Relaxed structures: amorphous SiO2/HfO2 with an oxide layer of 75% Sn and 25% Dy

Each slab has the added oxide between SiO2 below and HfO2 above. Learned potentials melted, quenched and relaxed it. DFT then relaxed only its middle, for up to 12 steps.

A slab (Dy2Hf24O111Si24Sn6), relaxed in r2SCAN:
167
Lattice="10.5 0 0 0 10.5 0 0 0 29" pbc="T T F"
O 0.84 8.941 5.044
O 9.098 7.178 5.287
O 3.725 9.862 5.308
O 5.346 7.885 5.363
O 8.989 4.465 5.549
O 6.382 10.398 5.498
O 1.665 0.791 5.611
O 8.192 1.866 5.704
O 4.191 5.452 5.74
Si 2.143 9.735 5.749
O 2.261 3.598 5.776
O 6.791 5.821 5.764
Si 9.937 8.491 5.823
Si 5.168 9.394 5.931
O 8.937 9.77 5.913
Si 8.383 5.905 6.033
Si 7.77 0.373 6.212
Si 5.375 6.476 6.162
Si 1.586 2.216 6.373
Si 9.028 3.075 6.401
O 0.037 2.566 6.579
Si 2.922 4.879 6.567
O 1.899 6.135 6.806
O 2.336 8.826 7.11
O 10.449 7.977 7.278
Si 1.474 7.513 7.586
O 5.347 9.317 7.56
O 8.534 5.994 7.659
O 7.542 0.557 7.808
O 2.355 1.893 7.76
O 5.153 6.781 7.759
O 8.458 3.424 7.899
O 3.437 4.273 7.998
Si 5.214 8.133 8.674
Si 2.932 2.97 8.813
Si 8.52 4.809 8.769
O 1.402 7.039 9.13
Si 7.33 10.125 9.204
O 4.309 2.263 9.334
O 6.66 8.585 9.326
O 7.173 4.789 9.647
O 9.892 5.138 9.608
O 4.037 8.392 9.739
O 6.454 0.696 10.022
O 8.706 9.79 10.022
O 2.013 3.424 10.05
Si 0.366 6.329 10.18
Si 5.136 1.48 10.486
O 3.951 5.096 10.839
O 9.953 7.491 10.819
Sn 5.823 4.535 11.014
O 4.18 0.31 11.072
Si 3.668 9.275 11.073
Si 2.493 4.485 11.214
O 2.048 9.345 11.228
O 1.355 5.643 11.29
Si 9.114 8.808 11.269
O 5.607 2.658 11.511
O 6.505 5.902 12.147
O 7.839 8.267 12.118
O 10.143 9.73 12.165
O 1.628 1.194 12.348
O 4.272 8.516 12.335
Si 1.195 10.143 12.36
O 2.618 3.666 12.612
Si 7.167 7.073 13.036
Si 1.98 2.393 13.405
Si 4.481 8.222 13.918
O 1.645 9.654 13.871
O 0.585 2.802 14.048
O 8.296 6.447 13.982
O 5.964 7.593 14.009
O 6.463 2.366 14.181
O 3.286 7.098 14.321
O 3.151 1.9 14.501
O 7.654 10.203 14.45
Sn 1.312 7.875 14.611
Si 7.341 1.214 14.931
O 0.657 6.092 14.915
O 4.291 9.459 14.895
O 9.975 8.391 15.33
Sn 4.871 2.416 15.456
O 8.77 1.482 15.689
Hf 9.203 6.299 15.692
Sn 10.338 2.832 15.858
O 9.08 4.387 15.921
Dy 2.994 5.68 16.102
Hf 8.64 9.578 16.092
Dy 2.85 10.471 16.101
O 6.234 0.98 16.154
O 4.866 4.239 16.226
O 0.934 1.147 16.416
O 1.368 4.18 16.484
O 7.67 7.885 16.484
O 1.991 8.159 16.476
O 4.132 1.66 17.234
O 4.856 6.437 17.579
O 10.105 6.386 17.82
O 10.045 9.681 17.877
O 7.483 9.945 17.936
O 9.908 2.747 17.992
Hf 5.982 4.629 18.03
Hf 6.198 7.925 18.045
O 4.911 9.561 18.006
O 6.887 2.788 18.096
O 7.368 6.04 18.069
O 2.159 6.115 18.109
Hf 5.97 0.869 18.203
Sn 0.86 8.037 18.222
O 2.143 9.935 18.201
Hf 0.731 1.023 18.45
Hf 0.798 4.479 18.406
O 1.884 2.724 18.454
O 4.477 4.401 19.349
Hf 8.453 2.782 19.527
Sn 3.439 6.233 19.646
Hf 8.7 6.26 19.575
Hf 3.543 9.647 19.618
Hf 8.692 9.74 19.591
O 4.573 0.994 19.737
Hf 3.369 2.62 19.669
O 9.731 4.528 19.75
O 9.719 0.995 19.806
O 4.625 7.826 19.782
O 9.844 8.003 19.774
O 7.281 8.021 19.855
O 7.22 0.982 19.993
O 7.203 4.476 20.035
O 2.059 7.99 19.953
O 2.046 0.943 20.141
O 2.054 4.576 20.11
O 3.151 2.731 21.701
O 8.4 2.742 21.693
O 3.153 6.237 21.7
O 8.403 6.228 21.693
O 3.15 9.733 21.701
O 8.398 9.73 21.692
O 0.626 2.735 21.887
O 5.874 2.735 21.888
O 0.629 6.236 21.892
O 5.877 6.234 21.886
O 0.624 9.735 21.887
O 5.872 9.735 21.889
Hf 1.743 0.985 22.183
Hf 6.989 0.985 22.176
Hf 1.746 4.485 22.184
Hf 6.997 4.484 22.178
Hf 1.745 7.986 22.185
Hf 6.992 7.985 22.175
Hf 4.411 2.733 23.283
Hf 9.658 2.734 23.277
Hf 4.413 6.233 23.281
Hf 9.658 6.232 23.279
Hf 4.408 9.733 23.284
Hf 9.656 9.733 23.276
O 8.366 0.986 23.641
O 8.368 7.982 23.645
O 0.307 0.984 23.705
O 3.117 0.983 23.655
O 5.559 0.984 23.708
O 0.311 4.482 23.707
O 3.122 4.486 23.653
O 5.564 4.484 23.706
O 8.369 4.486 23.654
O 0.308 7.986 23.709
O 3.12 7.986 23.657
O 5.562 7.983 23.705

A slab (Dy2Hf24O111Si24Sn6), relaxed in r2SCAN:
167
Lattice="10.5 0 0 0 10.5 0 0 0 29" pbc="T T F"
O 9.739 0.756 5.043
O 1.187 9.284 5.173
O 9.006 8.667 5.371
O 8.738 3.546 5.47
O 8.251 6.157 5.455
Si 10.173 9.781 5.63
O 2.245 6.961 5.83
O 3.973 8.956 5.772
O 6.047 0.08 5.888
Si 9.345 2.083 5.954
O 5.645 2.652 5.98
O 3.972 4.904 5.979
O 6.487 8.022 6.041
Si 2.411 8.58 6.045
Si 8.047 7.609 6.168
Si 8.325 4.835 6.392
Si 5.438 9.182 6.448
O 3.032 2.526 6.498
O 0.265 2.458 6.62
Si 4.377 3.445 6.611
Si 6.451 1.424 6.692
O 8.058 1.578 6.814
Si 2.793 5.747 6.758
O 1.712 4.614 7.23
O 6.914 4.845 7.239
Si 1.647 2.975 7.252
O 10.213 9.863 7.25
O 9.506 5.06 7.504
O 2.159 9.079 7.581
O 8.411 7.379 7.777
O 3.34 6.514 8.071
O 5.422 9.258 8.091
O 5.941 1.275 8.225
O 4.755 3.789 8.172
O 0.404 7.352 8.174
Si 0.667 8.96 8.194
Si 9.608 6.411 8.403
Si 6.05 4.673 8.62
O 1.731 2.239 8.682
Si 5.745 10.461 9.108
O 5.475 6.002 9.364
Si 3.954 6.537 9.566
O 7.023 3.976 9.724
O 0.095 9.268 9.695
O 4.433 0.096 9.998
O 9.54 6.086 9.966
O 7.026 10.296 10.081
Si 1.147 2.391 10.169
O 0.305 3.772 10.191
O 3.979 7.988 10.277
O 0.187 1.173 10.588
O 3.035 5.601 10.554
O 2.188 9.921 10.719
Si 3.685 9.467 10.852
Si 0.627 10.151 10.941
Si 10.091 4.968 10.979
O 7.983 2.065 11.214
O 2.363 2.397 11.227
Si 7.426 3.6 11.264
Si 7.247 0.649 11.461
O 8.79 4.461 11.784
O 5.806 1.115 12.027
O 0.725 5.6 11.997
Si 2.408 5.554 12.047
O 6.403 4.043 12.386
O 4.101 9.633 12.42
O 0.36 9.852 12.498
O 7.994 10.156 12.488
Si 2.566 2.663 12.809
O 2.918 4.253 12.869
O 2.703 6.901 12.883
Si 4.787 0.484 13.098
O 8.537 7.24 13.265
O 3.702 1.665 13.386
O 5.769 7.259 13.44
O 1.169 2.367 13.633
Sn 7.201 8.713 13.587
Dy 7.348 5.432 13.765
Dy 0.186 7.087 14.121
O 5.703 10.318 14.245
Hf 0.499 0.239 14.334
Sn 3.973 7.236 14.387
O 8.97 4.446 14.932
O 1.156 5.201 15.017
O 10.23 9.14 15.082
O 2.217 0.011 15.209
Sn 0.241 3.476 15.228
O 9.872 1.629 15.433
O 2.04 7.445 15.422
O 7.43 9.067 15.486
O 4.152 5.727 15.677
O 4.324 8.583 15.733
O 6.904 5.972 15.901
O 9.577 6.839 15.919
O 4.775 1.28 16.266
Hf 5.59 9.973 16.405
O 1.85 3.133 16.5
Hf 2.205 5.652 16.82
Hf 8.954 8.563 16.783
Hf 2.227 8.934 16.823
Sn 2.929 1.473 16.877
Hf 8.638 5.434 16.934
O 9.551 3.577 17.318
Sn 5.443 5.8 17.31
Sn 9.072 1.665 17.382
O 9.449 10.332 17.491
O 1.542 0.254 17.595
O 0.449 8.486 17.824
O 6.999 9.44 17.807
O 3.966 9.687 17.829
O 3.811 4.736 17.938
O 6.971 4.62 17.991
O 0.628 5.274 17.957
O 2.858 7.293 17.974
O 8.319 7.121 18.174
O 7.365 1.844 18.333
O 3.466 1.885 18.74
O 5.498 7.147 18.792
O 10.367 1.744 19.023
Hf 0.308 10.036 19.145
Hf 0.218 3.728 19.237
Hf 3.857 8.47 19.439
Hf 7.263 3.363 19.529
Hf 7.233 8.407 19.458
Hf 3.711 3.525 19.574
O 8.973 4.308 19.981
O 2.094 9.461 19.985
O 8.966 9.459 19.98
O 5.534 4.128 20.082
O 1.955 4.25 20.059
O 5.534 9.39 20.083
O 0.243 3.003 21.674
O 3.768 3.003 21.676
O 7.256 3.001 21.679
O 0.258 8.253 21.672
O 3.777 8.255 21.669
O 7.267 8.252 21.674
O 0.258 0.281 21.865
O 3.763 0.282 21.863
O 7.261 0.282 21.871
O 0.26 5.529 21.871
O 3.765 5.53 21.872
O 7.261 5.531 21.878
Hf 2.012 9.672 22.149
Hf 2.01 4.422 22.156
Hf 5.513 4.417 22.165
Hf 9.007 4.416 22.162
Hf 5.514 9.668 22.153
Hf 9.009 9.667 22.155
Hf 0.255 1.754 23.256
Hf 3.76 1.753 23.257
Hf 7.258 1.754 23.264
Hf 0.264 7.006 23.258
Hf 3.768 7.008 23.257
Hf 7.266 7.008 23.264
O 2.002 3.052 23.623
O 5.507 3.05 23.642
O 9.001 3.051 23.64
O 2.019 8.306 23.621
O 5.518 8.304 23.632
O 9.014 8.303 23.634
O 2.008 0.613 23.674
O 5.505 0.608 23.68
O 9.01 0.608 23.682
O 2.014 5.866 23.68
O 5.513 5.862 23.689
O 9.017 5.86 23.686

A slab (Dy2Hf24O111Si24Sn6), relaxed in r2SCAN:
167
Lattice="10.5 0 0 0 10.5 0 0 0 29" pbc="T T F"
O 0.157 7.94 5.323
O 8.508 2.124 5.355
O 2.84 7.321 5.405
O 8 7.351 5.366
O 0.565 1.267 5.51
O 2.162 9.77 5.519
O 5.884 2.443 5.595
O 5.411 6.386 5.57
O 3.276 1.653 5.726
O 7.429 4.682 5.723
O 9.048 9.944 5.721
Si 1.643 8.293 5.902
Si 9.534 1 5.988
Si 7.337 3.072 6.029
Si 6.974 6.236 6.042
Si 9.2 8.319 5.972
Si 1.981 0.748 6.135
Si 3.934 6.487 6.264
Si 4.66 1.943 6.544
O 3.195 5.057 6.489
O 4.979 0.571 7.36
O 1.437 8.235 7.499
O 9.583 1.3 7.592
O 7.467 2.858 7.637
O 4.41 3.12 7.634
O 7.012 6.582 7.643
O 9.196 7.953 7.575
O 4.149 7.168 7.706
O 1.915 0.639 7.78
Si 3.121 4.091 7.777
O 1.792 3.168 7.909
O 7.395 0.229 8.207
Si 8.22 1.629 8.395
Si 5.835 0.018 8.613
Si 8.152 7.243 8.603
O 5.559 8.968 8.85
Si 1.863 1.843 8.872
Si 4.292 8.042 9.04
Si 1.572 8.3 9.063
O 3.314 4.731 9.248
O 3.012 8.999 9.288
O 8.953 6.057 9.44
O 1.707 6.755 9.534
O 7.703 8.166 9.829
O 0.591 1.927 9.888
O 8.22 2.011 9.933
O 0.417 9.023 9.939
O 5.538 0.844 9.955
O 3.066 1.583 9.968
Si 2.976 5.975 10.187
O 4.295 6.94 10.236
Si 4.25 0.96 10.959
O 9.344 4.135 11.04
Si 9.081 5.717 11.011
Si 8.521 2.793 11.273
Si 0.698 1.716 11.483
O 4.009 9.967 11.55
Si 0.464 9.201 11.558
O 2.467 5.641 11.675
O 10.346 6.361 11.788
Dy 7.257 8.576 11.841
O 1.014 0.188 11.914
O 7.727 6.085 11.935
O 9.628 1.85 12.034
O 1.596 8.179 12.148
O 4.649 1.912 12.204
O 7.237 3.142 12.197
O 1.664 2.65 12.337
O 9.524 9.165 12.295
Si 1.338 6.572 12.395
O 7.386 0.238 12.567
O 5.511 7.834 12.836
Sn 6.782 4.838 13.292
Sn 4.135 9.152 13.383
Sn 6.15 1.597 13.545
Hf 9.139 0.334 13.644
O 1.569 6.395 13.95
O 2.857 0.146 14.188
Sn 2.025 1.997 14.174
O 5.523 3.535 14.208
O 5.422 10.423 14.39
O 7.99 1.861 14.524
O 0.086 1.56 14.566
O 0.064 4.479 14.647
O 2.595 4.022 14.795
O 7.934 4.934 14.822
Si 1.454 5.2 15.049
O 8.817 9.627 15.081
O 3.659 8.515 15.252
Hf 9.388 3.146 15.424
O 2.826 1.805 15.981
O 4.768 5.638 15.995
Hf 4.097 0.024 16.089
Hf 4.333 3.605 16.149
O 7.562 7.604 16.105
O 5.404 1.694 16.22
O 1.533 5.965 16.471
Si 8.298 8.99 16.478
Hf 7.562 5.758 16.798
Sn 3.96 7.236 16.92
O 0.123 2.906 17.022
O 8.164 3.573 16.971
O 5.005 8.974 17.302
O 9.62 8.615 17.382
O 7.523 10.139 17.371
O 2.852 3.647 17.619
O 5.736 3.723 17.621
O 9.347 5.668 17.703
O 2.28 8.141 17.695
Hf 6.904 1.942 17.791
Sn 1.74 1.983 17.865
Hf 0.457 7.096 17.937
O 3.228 0.447 17.973
O 6.59 6.294 18.378
O 8.8 1.704 18.597
Hf 9.441 3.664 18.737
O 3.952 6.007 18.662
O 0.88 0.475 18.79
O 5.897 0.948 19.07
Hf 5.925 9.507 19.131
Dy 9.353 10.101 19.142
Hf 2.344 9.534 19.213
Hf 2.504 4.752 19.318
Hf 5.725 4.803 19.337
O 0.909 5.897 19.345
O 0.854 3.213 19.528
O 7.51 3.649 19.584
O 0.592 8.547 19.642
O 4.148 8.755 19.787
O 7.626 8.758 19.755
O 4.142 3.594 19.852
O 2.4 4.598 21.384
O 5.897 4.605 21.381
O 9.399 4.599 21.379
O 2.401 9.847 21.383
O 9.395 9.85 21.38
O 5.898 9.854 21.379
O 2.398 2.069 21.575
O 5.897 2.077 21.573
O 9.399 2.072 21.575
O 2.398 7.319 21.577
O 5.898 7.327 21.58
O 9.398 7.322 21.57
Hf 0.649 3.186 21.865
Hf 4.147 3.19 21.865
Hf 7.649 3.19 21.862
Hf 0.649 8.435 21.862
Hf 4.146 8.438 21.867
Hf 7.649 8.441 21.863
Hf 2.397 0.6 22.967
Hf 5.897 0.604 22.963
Hf 9.396 0.601 22.965
Hf 2.397 5.85 22.968
Hf 5.897 5.853 22.968
Hf 9.397 5.852 22.962
O 0.648 4.556 23.336
O 4.149 4.557 23.339
O 7.648 4.558 23.336
O 0.646 9.806 23.334
O 4.149 9.807 23.34
O 7.648 9.808 23.338
O 0.648 1.747 23.394
O 4.147 1.749 23.391
O 7.647 1.751 23.388
O 0.645 6.998 23.391
O 4.146 6.999 23.395
O 7.651 7 23.39

A slab (Dy2Hf24O111Si24Sn6), relaxed in r2SCAN:
167
Lattice="10.5 0 0 0 10.5 0 0 0 30" pbc="T T F"
O 2.934 7.616 5.357
O 2.021 5.082 5.511
O 2.283 10.496 5.726
O 10.009 3.853 5.876
O 4.697 5.555 5.916
Si 3.159 6.142 6.041
O 1.854 2.555 6.131
O 7.084 4.106 6.132
Si 2.674 8.983 6.239
Si 1.091 3.98 6.309
O 6.705 0.15 6.49
Si 2.622 1.268 6.709
O 4.266 1.364 6.697
Si 8.585 3.684 6.723
O 9.384 10.019 6.686
Si 6.032 5.204 6.806
O 4.204 9.258 6.817
Si 5.177 0.056 7.096
O 8.49 2.088 7.066
O 6.965 6.523 7.059
O 1.292 8.655 7.071
Si 8.154 0.487 7.217
O 9.471 7.399 7.289
Si 10.236 8.835 7.482
O 2.877 6.383 7.629
O 1.141 4.42 7.876
O 8.774 4.814 7.903
Si 8.352 6.4 7.922
O 2.164 1.002 8.269
O 5.543 4.683 8.279
Si 2.068 5.465 8.692
O 5.476 10.496 8.659
O 8.065 0.122 8.795
O 10.206 9.215 9.063
O 3.221 4.608 9.487
O 1.142 6.473 9.544
O 8.058 6.877 9.46
Si 4.83 4.553 9.743
Si 2.239 0.969 9.93
Si 9.143 10.156 9.89
Si 5.15 10.436 10.18
O 3.766 0.725 10.413
O 1.702 2.381 10.507
O 5.363 3.219 10.531
O 9.451 0.993 10.726
O 1.458 10.267 10.717
O 5.147 5.74 10.809
O 5.163 8.931 10.771
O 6.336 0.766 10.86
Si 8.401 7.492 10.923
O 8.614 9.092 10.959
Si 0.8 6.394 11.138
O 1.119 4.83 11.386
O 9.728 6.724 11.464
Si 6.099 2.196 11.565
Si 1.164 3.263 11.755
O 1.762 7.457 11.89
O 7.607 2.6 11.983
O 7.134 7.494 11.956
Si 9.025 1.776 12.105
O 10.178 2.893 12.205
Si 5.804 8.422 12.183
Si 4.989 5.795 12.432
Sn 1.713 9.336 12.429
O 5.129 1.809 12.832
O 3.673 5.057 12.936
O 4.804 7.353 12.869
O 2.113 3.046 13.071
O 6.262 5.09 13.121
O 5.824 9.733 13.138
O 9.045 0.77 13.35
O 3.209 10.304 13.36
Si 4.742 0.386 13.553
Si 2.581 4.388 13.889
O 0.54 9.308 13.947
O 1.281 5.382 13.961
O 8.786 3.786 14.43
Sn 7.204 4.859 14.78
Hf 9.545 10.261 14.981
O 4.78 0.67 15.14
Sn 10.275 4.881 15.074
O 8.767 6.278 15.171
O 7.745 9.269 15.297
O 3.114 4.092 15.388
O 6.206 3.525 15.88
O 0.478 3.26 16.041
O 8.573 1.226 16.093
Dy 2.766 0.292 16.158
O 0.561 0.541 16.181
O 6.479 6.133 16.341
Sn 7.927 7.676 16.379
Dy 6.427 1.343 16.466
O 0.837 5.726 16.656
O 9.84 8.481 16.669
O 2.619 8.676 16.946
Hf 2.091 3.93 17.145
Sn 0.999 7.607 17.172
Hf 9.975 1.954 17.322
O 2.906 2.144 17.501
Hf 5.483 4.625 17.471
O 4.318 10.489 17.756
O 8.413 3.027 18.119
O 3.611 5.045 18.093
O 5.509 2.711 18.248
O 7.544 8.224 18.261
O 7.059 0.58 18.424
O 0.756 3.304 18.609
O 9.911 0.534 18.855
Hf 3.547 8.964 18.931
O 1.591 7.115 18.998
O 4.995 7.575 19.105
Hf 3.952 1.438 19.207
O 6.071 5.314 19.218
Hf 8.304 9.874 19.306
O 2.117 10.381 19.27
Hf 7.221 2.431 19.538
O 9.011 6.634 19.744
Hf 7.126 6.985 19.937
Hf 3.92 6.083 19.96
O 4.542 10.209 20.229
O 10.22 8.811 20.304
Sn 0.63 0.065 20.558
Hf 0.81 3.469 20.588
Hf 0.332 6.875 20.623
O 2.567 2.005 20.686
O 5.366 2.047 20.7
O 2.324 5.038 20.697
O 7.817 0.878 20.803
O 3.107 7.894 20.848
O 7.308 8.897 20.809
O 7.552 3.839 21.003
O 10.372 1.783 21.219
O 10.159 4.999 21.197
O 4.795 5.544 21.696
Hf 5.901 10.276 21.761
O 7.336 6.722 22.063
Hf 5.929 3.467 22.156
O 5.318 8.347 22.377
O 1.791 10.155 22.376
O 1.427 3.511 22.501
O 1.645 6.771 22.516
O 9.802 10.13 22.499
Hf 3.003 1.519 22.638
Hf 8.608 1.376 22.79
O 4.051 3.337 22.791
Hf 2.945 5.132 22.815
Hf 8.642 5.199 22.756
O 9.688 6.989 22.753
Hf 3.234 8.556 22.824
O 9.297 3.295 22.995
O 6.717 2.045 23.123
O 4.229 10.479 23.062
Hf 8.304 8.498 23.161
O 7.301 10.292 23.159
O 6.732 4.711 23.535
Hf 5.859 6.575 23.614
O 3.864 6.722 23.876
Hf 0.61 10.228 24.089
Hf 0.434 3.344 24.195
Hf 0.548 6.882 24.214
O 1.822 1.56 24.301
O 9.818 1.379 24.483
O 1.814 4.986 24.524
O 9.838 5.169 24.536
O 1.903 8.607 24.454
O 7.134 7.702 24.566
O 9.876 8.639 24.639

A slab (Dy2Hf24O111Si24Sn6), relaxed in r2SCAN:
167
Lattice="10.5 0 0 0 10.5 0 0 0 30" pbc="T T F"
O 0.076 7.246 5.472
O 2.615 6.814 5.648
O 7.717 6.801 6.001
O 5.443 2.107 6.138
O 3.907 4.44 6.052
O 1.752 9.341 6.113
O 6.523 4.466 6.189
Si 1.427 7.761 6.223
O 3.986 0.092 6.298
O 5.176 6.732 6.29
Si 9.23 7.217 6.401
Si 3.738 6.014 6.48
O 6.92 10.473 6.484
Si 5.208 3.607 6.615
O 9.103 8.836 6.587
Si 5.449 0.635 6.818
Si 6.545 5.991 6.757
Si 2.524 10.424 7.045
O 1.488 1.186 7.271
Si 8.323 10.082 7.254
O 9.539 5.99 7.445
O 9.348 0.839 7.456
O 10.342 3.313 7.485
O 1.266 7.563 7.84
Si 0.108 1.765 7.966
O 3.376 6.123 8.065
O 5.057 3.62 8.232
Si 10.142 4.735 8.266
O 5.37 0.556 8.437
O 6.45 5.825 8.408
O 2.964 9.984 8.564
O 7.96 9.428 8.681
Si 2.001 6.512 8.836
O 1.083 5.178 8.876
Si 5.653 4.68 9.295
Si 4.172 0.146 9.443
O 0.336 1.793 9.514
O 9.198 4.499 9.555
O 6.779 3.771 10.069
O 2.454 7.231 10.207
O 3.404 1.343 10.283
Si 8.383 9.319 10.257
O 4.474 4.954 10.358
O 4.585 9.674 10.61
Si 8.265 3.86 10.705
O 9.418 10.476 10.734
O 9.027 7.92 10.844
Si 10.173 1.403 10.916
O 7.011 9.357 11.066
O 8.993 2.477 11.218
O 5.017 7.386 11.4
Si 3.383 7.23 11.539
Si 5.586 8.903 11.592
Si 2.666 1.676 11.706
O 1.035 1.395 11.822
Si 3.897 4.553 11.824
O 2.944 3.272 11.891
O 8.051 4.744 12.026
O 3.04 5.838 12.286
O 0.543 8.395 12.324
Si 9.518 7.896 12.406
O 3.011 8.439 12.563
O 5.146 4.481 12.857
O 3.312 0.874 12.957
O 5.993 1.966 13.018
O 5.539 9.29 13.16
O 9.611 6.551 13.284
Si 1.665 8.559 13.436
O 8.645 8.895 13.386
Si 5.678 3.33 13.82
Sn 4.993 0.503 13.857
Hf 8.506 4.987 13.88
O 9.949 3.744 14.239
O 1.44 9.957 14.192
O 1.801 7.418 14.639
O 6.997 3.717 14.687
O 4.583 2.932 15.008
O 7.619 6.467 15.102
Sn 8.647 8.227 15.229
O 5.818 0.545 15.643
Si 0.951 10.367 15.686
O 1.074 1.474 15.855
O 4.296 5.961 15.915
O 9.9 9.881 15.917
Sn 10.284 2.917 15.951
Sn 3.239 7.749 15.974
O 1.752 4.442 16.238
O 4.954 8.559 16.229
Hf 6.655 2.208 16.436
Sn 3.791 4.102 16.486
O 8.589 2.04 16.555
O 2.051 9.572 16.63
O 9.831 7.426 16.655
Sn 0.69 6.052 16.779
O 7.45 8.666 16.8
O 9.668 4.599 16.884
Dy 6.292 6.553 16.874
O 5.777 3.942 17.189
O 2.204 7.217 17.556
O 3.198 2.82 17.881
Hf 5.763 9.647 17.858
O 6.243 1.237 18.12
Dy 9.286 9.402 18.108
O 7.47 5.485 18.486
O 0.596 0.218 18.565
O 0.675 5.477 18.721
O 3.902 10.258 18.656
O 4.031 5.127 18.768
O 5.282 7.768 18.783
Hf 2.045 9.299 18.783
Hf 9.166 4.484 18.97
O 0.224 3.003 19.132
O 7.439 9.855 19.078
Hf 2.157 3.942 19.171
Hf 6.018 4.171 19.267
O 0.16 8.266 19.296
O 7.849 3.061 19.512
Hf 7.262 1.119 20.132
Hf 4.182 6.664 20.111
Hf 3.994 1.16 20.232
Hf 0.555 1.334 20.234
O 5.424 2.554 20.241
O 2.537 7.859 20.166
Hf 0.726 6.719 20.358
O 2.39 2.508 20.46
O 2.172 0.007 20.636
O 9.223 0.564 20.625
O 2.309 5.355 20.72
O 5.678 5.433 20.744
O 9.54 5.457 20.657
O 5.631 0.068 20.781
O 0.507 1.341 22.388
O 3.998 1.34 22.388
O 7.504 1.336 22.386
O 0.511 6.588 22.369
O 3.994 6.588 22.37
O 7.504 6.582 22.367
O 0.506 4.059 22.581
O 4.006 4.059 22.581
O 7.505 4.054 22.572
O 0.509 9.312 22.571
O 4.004 9.313 22.571
O 7.506 9.309 22.564
Hf 2.255 5.176 22.86
Hf 5.756 5.17 22.855
Hf 9.256 5.17 22.855
Hf 2.256 10.432 22.869
Hf 5.756 10.426 22.863
Hf 9.257 10.426 22.864
Hf 0.506 2.589 23.975
Hf 4.005 2.59 23.975
Hf 7.506 2.587 23.971
Hf 0.508 7.836 23.956
Hf 4.004 7.838 23.956
Hf 7.506 7.835 23.951
O 5.756 1.291 24.341
O 9.255 1.289 24.343
O 2.254 6.543 24.334
O 5.754 6.542 24.321
O 9.257 6.539 24.323
O 2.255 1.294 24.351
O 2.256 3.738 24.394
O 5.759 3.735 24.393
O 9.252 3.734 24.393
O 2.256 8.986 24.387
O 5.758 8.982 24.383
O 9.255 8.979 24.381
